Crystal record: SrTlO6Br (P312)

SrTlO6Br was built from BaTlO6I (P312; itself a constructed crystal) by replacing Ba by Sr, then replacing I by Br.

We optimised the atoms and lattice with plane-wave HSE06 in VASP, keeping the symmetry. For comparison we relaxed it with r2SCAN (VASP) and the machine-learned potential MACE-MPA-0.

Computing times, on virtual CPUs of a shared Intel Xeon server
Method | k-points | One run
HSE06 (VASP) | 3×3×3 | not given
r2SCAN (VASP) | 5×5×5 | not given
MN15-L (VASP) | 5×5×5 | not given
MS2 (GPAW) | 5×5×5 | 3.4 min on 4 CPUs
DD-r2SCANH (VASP) | 3×3×3 | not given
MACE-MPA-0 | n/a | under 1 s on 1 CPU
One run is the wall time to compute the 9-atom cell from scratch, at fixed geometry with those k-points, plus any analysis of its bands, orbitals and charges, which differs between methods. One run of DD-r2SCANH (VASP) leaves out the run for its permittivity. Semilocal runs correct the energies, forces and stresses of HSE06 (VASP) for a coarse k-mesh, and a single run's time leaves them out.

Spin-orbit coupling is left out of the properties listed below, though the crystal holds Tl. The formation energy's elemental references include the Br2 molecule. The HSE06 k-mesh is coarse, which can put its gap about 0.05 eV off.

The crystal is trigonal (P312). Its primitive cell in extended XYZ format, in Å:
9
Lattice="4.6697 2.6961 0 -4.6697 2.6961 0 0 0 5.1933" pbc="T T T"
O 1.523 1.249 4.153
O 2.826 3.391 4.153
O 0.32 3.448 4.153
O 1.523 4.143 1.041
O 2.826 2.001 1.041
O 0.32 1.944 1.041
Br 1.557 2.696 0
Sr -1.557 2.696 2.597
Tl 0 0 0

At 0 K, PBEsol in the program VASP finds no imaginary vibration at the zone centre, though local-orbital optB88-vdW in the program SIESTA finds it unstable, with imaginary vibration at the zone centre (down to 34i cm⁻¹).

Band gap (eV): HSE06 gives 2.63, r2SCAN gives 1.27
Formation energy (eV/atom): HSE06 gives −0.595, r2SCAN gives −0.743, MACE-MPA-0 gives −0.797
Volume per atom (Å³): HSE06 gives 14.53, r2SCAN gives 14.64, MACE-MPA-0 gives 15.63
Bulk modulus (GPa): HSE06 gives 87, r2SCAN gives 86, MACE-MPA-0 gives 74

In HSE06 the valence edge is mainly O p. In GPAW, PBEsol gives a formation energy of −0.687 eV/atom (while in VASP it gives −0.760 eV/atom). Local-orbital optB88-vdW in the program SIESTA disagrees on the band gap, giving 0.34 eV. The hybrid DD-r2SCANH in the program VASP disagrees on the band gap, giving 3.54 eV.